Relaxed structures: amorphous Mg50Si24Al13Ta13 oxide

A learned potential made each cell by melting and quenching, and set its density. DFT then relaxed only the atoms.

A cell of the glass (Al4Mg16O48Si8Ta4), relaxed in r2SCAN:
80
Lattice="9.9599 0 0 0 9.9599 0 0 0 9.9599" pbc="T T T"
Ta 6.612 8.296 0.216
O 1.878 9.741 0.32
O 9.319 4.068 0.507
Si 0.544 5.15 0.525
Mg 3.533 3.859 0.556
O 5.002 9.42 0.648
Si 1.503 1.303 0.754
O 6.978 1.472 0.757
Mg 0.249 8.521 0.777
O 8.248 8.971 0.791
Mg 7.396 3.557 0.886
Ta 5.184 1.528 1.153
O 5.274 3.393 1.398
O 2.735 2.16 1.488
O 0.192 1.31 1.696
O 5.901 7.504 2.034
Mg 8.255 0.777 2.136
O 0.927 5.286 2.12
Mg 9.874 3.304 2.426
O 0.39 7.828 2.633
O 8.021 2.866 2.751
O 4.744 0.842 2.894
O 3.17 8.49 2.985
O 8.553 5.771 3.085
Si 0.107 6.321 3.146
Ta 4.928 8.806 3.071
O 7.182 9.522 3.352
Mg 2.81 2.31 3.539
Mg 6.883 6.662 3.559
Mg 1.448 8.929 3.933
O 0.97 3.047 3.991
Al 7.396 3.44 4.279
O 6.235 4.867 4.278
O 3.515 4.068 4.387
O 9.541 9.84 4.481
O 2.2 0.816 4.647
O 5.318 7.827 4.645
Si 8.097 9.124 4.625
O 0.671 6.065 4.656
O 6.465 2.072 4.824
O 8.057 7.558 4.996
Mg 0.328 1.588 5.076
Mg 1.678 4.44 5.124
Ta 4.806 4.835 5.528
O 8.459 3.914 5.581
Mg 8.851 5.849 5.56
O 2.313 8.465 5.749
Al 3.047 0.147 5.985
O 4.798 0.292 6.037
Si 6.221 1.084 6.024
O 7.341 9.784 5.969
O 3.226 5.907 6.282
O 4.915 3.386 6.622
Mg 5.737 8.098 6.67
O 5.831 6.029 6.893
Si 2.752 7.393 6.855
O 1.7 3.437 7.032
O 9.747 1.664 7.157
O 2.4 0.819 7.479
O 6.655 1.634 7.497
Mg 8.53 3.647 7.494
O 9.14 5.749 7.53
Si 1.294 2.012 7.74
O 3.866 8.161 7.745
Mg 8.245 0.007 7.795
O 1.563 6.785 7.8
Mg 2.636 4.865 8.029
Al 5.484 2.833 8.246
Si 9.921 6.962 8.243
O 9.498 8.485 8.162
O 6.601 8.856 8.385
Al 5.962 5.397 8.542
O 6.92 3.878 8.746
O 4.444 4.496 8.859
Mg 3.528 9.744 9.04
O 4.47 1.741 9.274
O 1.212 2.148 9.343
O 6.613 6.482 9.711
O 1.942 4.753 9.821
O 0.096 6.636 9.89

A cell of the glass (Al4Mg16O48Si8Ta4), relaxed in r2SCAN:
80
Lattice="9.9599 0 0 0 9.9599 0 0 0 9.9599" pbc="T T T"
O 7.438 3.093 0.046
Mg 1.339 1.748 0.08
O 6.904 6.946 0.247
O 2.965 3.15 0.292
Si 7.272 1.631 0.808
Mg 2.412 7.387 1.144
Al 3.804 4.82 1.171
O 2.1 5.457 1.227
O 8.946 4.863 1.28
O 4.365 6.751 1.4
O 0.36 7.777 1.431
O 7.939 8.845 1.54
O 1.679 0.448 1.632
O 8.665 1.515 1.718
O 5.979 1.652 1.693
Mg 8.21 6.742 1.706
Ta 9.7 9.549 1.702
Mg 0.615 5.527 2.506
Mg 8.758 3.284 2.72
O 4.276 4.13 2.704
Mg 4.592 2.172 2.853
Mg 4.669 7.85 2.993
O 2.646 8.169 2.993
O 0.626 3.676 3.271
Ta 2.334 0.051 3.418
O 4.329 0.096 3.39
O 8.695 6.136 3.515
O 0.228 9.745 3.561
O 2.628 1.97 3.732
O 7.815 3.369 4.349
Al 4.081 4.865 4.258
O 1.049 6.556 4.308
Si 1.616 3.08 4.379
O 5.996 8.207 4.413
O 3.945 6.602 4.474
O 5.439 2.165 4.683
Al 2.427 7.511 4.848
Ta 5.843 0.113 4.887
O 7.609 0.491 4.888
Si 9.485 6.326 4.898
O 2.603 4.236 4.979
Si 6.466 3.327 5.234
O 5.598 4.734 5.151
O 2.144 9.334 5.261
Mg 9.144 9.434 5.309
O 0.841 2.399 5.634
Mg 5.586 6.734 5.707
O 8.986 7.535 5.864
Mg 8.955 3.179 6.02
O 9.65 5.084 5.982
Mg 1.679 5.013 6.565
O 2.471 6.926 6.557
O 5.291 9.897 6.596
Mg 1.595 0.801 6.718
O 7.058 3.167 6.731
O 9.591 0.398 7.039
O 5.658 6.47 7.623
Mg 8.901 6.501 7.678
O 2.703 4.098 7.908
Si 1.949 7.315 8.032
O 1.203 8.746 8.031
O 2.429 1.486 8.347
O 0.851 6.153 8.349
Si 9.692 9.433 8.349
Mg 5.48 0.583 8.408
O 4.897 2.449 8.403
Mg 6.266 3.941 8.425
O 8.154 4.981 8.595
O 8.522 8.332 8.598
Si 3.356 2.812 8.655
O 3.103 7.319 9.156
Ta 5.16 6.837 9.393
O 5.438 8.795 9.364
O 7.211 0.583 9.523
O 0.152 3.31 9.509
Mg 1.574 4.657 9.483
O 4.935 4.909 9.732
O 9.952 0.245 9.753
Si 8.729 4.098 9.798
Al 7.187 8.739 9.83

A cell of the glass (Al4Mg16O48Si8Ta4), relaxed in r2SCAN:
80
Lattice="9.9599 0 0 0 9.9599 0 0 0 9.9599" pbc="T T T"
O 0.815 8.633 0.15
O 6.742 3.484 0.196
O 3.427 8.303 0.27
O 4.821 1.596 0.594
O 1.621 5.906 0.573
O 2.104 1.281 0.828
O 8.243 5.823 0.901
O 0.367 3.113 1.147
Mg 3.705 0.099 1.211
O 8.279 8.558 1.182
O 7.388 1.153 1.434
Mg 9.918 5 1.527
Ta 6.585 5.121 1.526
Ta 1.987 7.848 1.452
Mg 3.059 4.854 1.731
Si 1.013 1.811 1.895
Ta 5.777 2.296 2.03
O 4.809 4.037 1.987
Si 8.331 9.918 2.029
O 9.813 0.665 2.275
O 3.57 6.688 2.273
O 5.003 9.027 2.495
O 7.156 3.617 2.65
O 2.338 9.206 2.709
O 6.184 6.604 2.775
O 0.599 7.05 2.798
Si 4.777 7.513 3.033
Mg 8.389 7.361 3.052
O 1.698 2.04 3.362
O 9.03 5.172 3.359
O 4.787 1.713 3.51
O 7.903 9.368 3.51
O 1.951 4.736 3.569
Mg 1.359 0.273 4.188
Mg 4.303 9.781 4.222
Mg 3.133 3.098 4.278
Mg 8.163 3.672 4.388
Ta 0.582 5.731 4.395
O 4.354 7.739 4.59
Al 8.206 0.128 5.095
O 7.976 1.829 5.151
O 8.819 7.134 5.243
O 9.909 9.646 5.392
O 2.931 0.565 5.499
O 6.692 4.199 5.552
O 3.931 4.434 5.558
O 1.45 7.008 5.666
O 9.793 4.53 5.767
Mg 3.445 6.579 6.03
Al 0.076 8.076 6.156
O 6.977 9.237 6.161
Si 5.35 4.686 6.284
Mg 7.209 7.111 6.516
Mg 7.083 2.515 6.719
O 5.406 6.265 6.697
Si 3.077 0.443 7.126
O 4.536 9.62 7.333
Al 9.316 4.649 7.463
Si 6.182 9.598 7.576
O 5.547 3.821 7.717
O 1.878 9.45 7.729
O 3.025 1.827 7.945
O 9.529 8.346 7.882
O 8.043 5.873 7.982
O 6.687 1.083 8.084
O 8.241 3.385 8.067
O 3.026 6.25 8.153
O 0.846 4.541 8.397
O 6.429 8.279 8.498
Al 6.893 4.588 8.727
Si 0.538 9.424 8.705
O 9.877 0.946 8.939
Mg 4.413 2.775 9.014
Mg 4.651 7.236 8.968
Si 2.158 5.252 9.065
Mg 1.477 2.42 9.259
Mg 8.04 1.876 9.455
Mg 8.085 7.468 9.473
O 2.994 3.996 9.705
O 5.847 5.792 9.793

A cell of the glass (Al4Mg16O48Si8Ta4), relaxed in r2SCAN:
80
Lattice="9.9599 0 0 0 9.9599 0 0 0 9.9599" pbc="T T T"
O 5.471 2.301 0.01
Ta 5.9 7.921 0.043
O 9.656 9.367 0.211
O 2.325 5.193 0.786
O 8.418 1.991 0.918
Ta 8.206 0.191 1.204
O 4.532 7.455 1.315
O 7.422 7.49 1.322
O 1.534 7.826 1.268
O 9.299 4.98 1.376
Al 5.321 1.75 1.673
O 6.338 0.203 1.807
Mg 3.171 8.748 1.853
Mg 3.833 5.55 1.983
O 3.86 0.707 2.203
Mg 0.971 6.036 2.185
O 4.265 3.358 2.423
Mg 8.766 3.294 2.472
O 6.627 2.712 2.73
O 5.854 5.4 2.766
O 8.748 0.042 2.953
Ta 7.666 6.596 2.957
Mg 2.213 3.186 3.131
Si 5.603 3.86 3.234
O 2.334 5.199 3.344
O 0.354 2.645 3.381
O 9.408 6.995 3.468
Si 3.809 0.643 3.855
O 8.084 4.755 3.872
Mg 6.948 9.924 3.885
O 6.822 7.883 3.988
O 3.166 9.014 3.956
O 2.782 1.707 4.44
O 5.244 0.743 4.561
Mg 0.012 1.238 4.696
O 5.384 3.71 4.858
Mg 1.784 5.277 5.181
Si 2.284 8.57 5.296
O 1.625 7.133 5.426
O 0.984 9.51 5.393
O 7.849 0.81 5.541
Si 8.514 4.85 5.452
Mg 9.621 7.656 5.52
Mg 6.437 2.242 5.837
Mg 6.288 7.338 5.759
O 0.089 4.703 5.869
O 3.067 4.116 6.016
O 7.985 6.308 6.032
Si 4.608 4.477 6.148
O 5.126 5.965 6.227
Mg 2.479 2.275 6.314
O 7.761 3.712 6.336
O 0.664 1.857 6.574
O 3.349 8.671 6.56
O 6.113 8.897 6.786
O 9.058 8.821 7.098
Mg 0.702 0.092 7.411
Ta 7.655 0.063 7.38
Mg 9.556 3.223 7.387
O 5.31 3.724 7.425
Al 4.686 9.84 7.373
O 3.505 1.206 7.577
O 5.931 1.264 7.562
Mg 6.798 5.199 7.648
Al 3.04 7.765 8.131
O 8.519 1.549 8.183
O 2.776 6.078 8.307
Al 4.499 2.446 8.474
O 1.547 8.588 8.626
O 3.098 3.445 8.882
O 0.671 4.401 8.907
O 4.389 8.726 8.86
O 8.127 4.462 8.968
O 6.143 6.505 8.959
Si 2.309 4.786 9.197
Mg 7.337 2.611 9.343
O 7.099 9.378 9.375
O 9.713 6.764 9.503
Si 9.393 5.168 9.719
Si 0.63 8.089 9.904

A cell of the glass (Al4Mg16O46Si7Ta4), relaxed in r2SCAN:
77
Lattice="9.8134 0 0 0 9.8134 0 0 0 9.8134" pbc="T T T"
O 4.604 6.618 0.246
O 2.712 8.636 0.205
O 9.725 9.025 0.38
O 9.734 6.375 0.522
O 6.483 8.442 0.573
O 4.073 3.397 0.764
O 7.935 1.093 0.892
Mg 7.749 3.096 0.914
Ta 4.639 8.589 0.956
Mg 1.855 2.682 1.302
O 1.695 4.682 1.342
Si 9.21 0.254 1.53
Mg 3.423 5.707 1.516
Si 0.277 5.363 1.756
O 8.843 4.357 2.03
O 0.478 1.33 2.065
O 6.277 2.54 2.328
O 3.554 7.536 2.402
Mg 6.747 0.592 2.558
O 4.884 9.624 2.608
Ta 4.546 3.127 2.688
O 8.486 9.19 2.685
O 2.906 2.269 2.895
O 4.496 4.957 3.035
O 0.513 5.923 3.322
Mg 1.356 1.451 3.832
Mg 8.895 4.427 3.988
Ta 3.829 8.605 4.056
Mg 5.838 5.783 4.236
O 2.084 9.461 4.166
O 7.069 0.945 4.447
O 7.069 4.324 4.506
O 5.423 7.625 4.544
O 0.337 3.138 4.645
Mg 8.169 9.104 4.552
Al 1.483 6.306 4.741
O 4.938 2.681 4.776
Al 6.736 2.609 4.887
O 2.934 7.181 5.16
O 2.346 2.062 5.632
O 2.089 4.87 5.636
O 4.371 9.799 5.618
O 0.362 7.307 5.663
O 9.306 0.319 5.756
Si 1.425 3.386 5.798
O 7.639 7.615 5.81
Mg 1.186 9.139 5.865
Al 4.04 1.689 5.956
Mg 5.885 8.545 6.35
O 7.642 2.542 6.456
Si 8.863 6.971 6.617
Si 8.241 1.024 6.78
O 8.861 5.383 6.925
Mg 3.285 6.163 6.931
O 7.015 0.116 7.359
O 0.937 3.429 7.355
O 4.94 7.242 7.513
O 4.13 2.078 7.684
O 1.788 9.311 7.686
Mg 7.589 4.079 7.875
O 9.207 1.273 8.089
O 4.584 4.823 8.11
O 9.186 7.693 8.056
O 1.851 6.478 8.302
Mg 0.338 5.242 8.52
Si 0.345 2.462 8.552
Mg 3.048 0.71 8.705
Si 5.364 6.183 8.667
Al 4.765 3.217 8.904
O 6.934 5.887 8.89
Ta 1.216 8.14 9.016
O 6.477 2.891 9.122
Mg 6.6 0.781 9.197
O 9.209 3.599 9.248
O 1.623 1.94 9.36
O 4.692 0.375 9.721
Mg 8.064 7.417 9.744

A cell of the glass (Al5Mg16O50Si7Ta5), relaxed in r2SCAN:
83
Lattice="10.067 0 0 0 10.067 0 0 0 10.067" pbc="T T T"
Mg 2.022 0.227 0.123
O 2.805 2.335 0.103
O 0.369 3.531 0.098
O 4.839 4.712 0.09
O 1.095 6.164 0.207
Si 6.073 3.751 0.664
O 8.354 0.968 0.761
O 8.517 7.946 0.945
O 0.47 9.283 0.874
O 5.362 2.3 1.042
Ta 3.88 6.318 1.124
Mg 8.057 6.006 1.479
Mg 1.005 4.674 1.757
O 2.953 7.861 1.834
Ta 8.851 9.643 1.782
O 6.796 4.411 1.928
O 5.422 6.883 1.935
O 3.029 4.926 2.033
O 2.755 0.477 2.08
Mg 3.484 2.841 2.13
Mg 5.753 1.033 2.731
O 9.627 5.443 2.723
Si 3.302 9.156 2.741
O 4.873 9.28 3.048
O 7.324 9.3 3.104
O 1.614 2.932 3.15
O 7.595 6.712 3.396
Al 6.164 7.822 3.375
O 9.692 0.19 3.466
Mg 1.435 0.89 3.538
O 7.414 1.761 3.532
O 4.79 2.531 3.687
Mg 6.661 3.538 3.684
Si 8.778 5.818 4.056
O 2.362 9.125 4.108
Ta 8.078 0.473 4.744
O 8.127 4.446 4.702
Si 1.757 3.234 4.758
O 5.396 7.193 4.862
O 3.048 4.088 5.225
Mg 3.969 5.816 5.224
O 9.623 6.593 5.21
O 2.035 1.698 5.356
O 0.481 3.917 5.446
Mg 4.111 2.28 5.518
O 2.388 6.889 5.583
Si 2.082 8.465 5.6
O 6.371 0.971 5.788
O 9.168 1.624 5.853
O 8.019 8.983 5.888
Al 8.866 3.464 6.083
O 0.625 8.932 6.116
Mg 1.021 5.649 6.202
Al 5.964 6.98 6.543
O 3.136 9.199 6.628
Mg 0.762 0.783 6.747
O 7.124 3.33 6.691
Al 9.143 7.64 6.657
O 4.894 5.642 6.939
O 7.598 6.622 7.008
Si 6.391 1.961 7.099
O 4.804 2.266 7.456
O 5.5 8.331 7.67
O 9.313 3.955 7.784
O 0.325 6.541 7.798
Mg 7.241 9.313 7.762
Mg 7.602 5.003 8.154
O 7.112 1.135 8.301
O 9.004 8.584 8.31
O 2.007 4.184 8.353
Mg 3.89 4.955 8.385
Ta 3.65 8.546 8.366
O 0.996 1.504 8.564
O 1.781 8.585 8.944
Al 0.191 5.054 8.955
Si 1.578 2.867 9.246
Mg 8.555 2.305 9.332
O 3.759 6.833 9.301
Mg 4.599 1.716 9.373
O 7.069 3.601 9.489
O 3.999 9.953 9.48
O 8.77 5.897 9.646
Ta 0.014 7.689 9.64
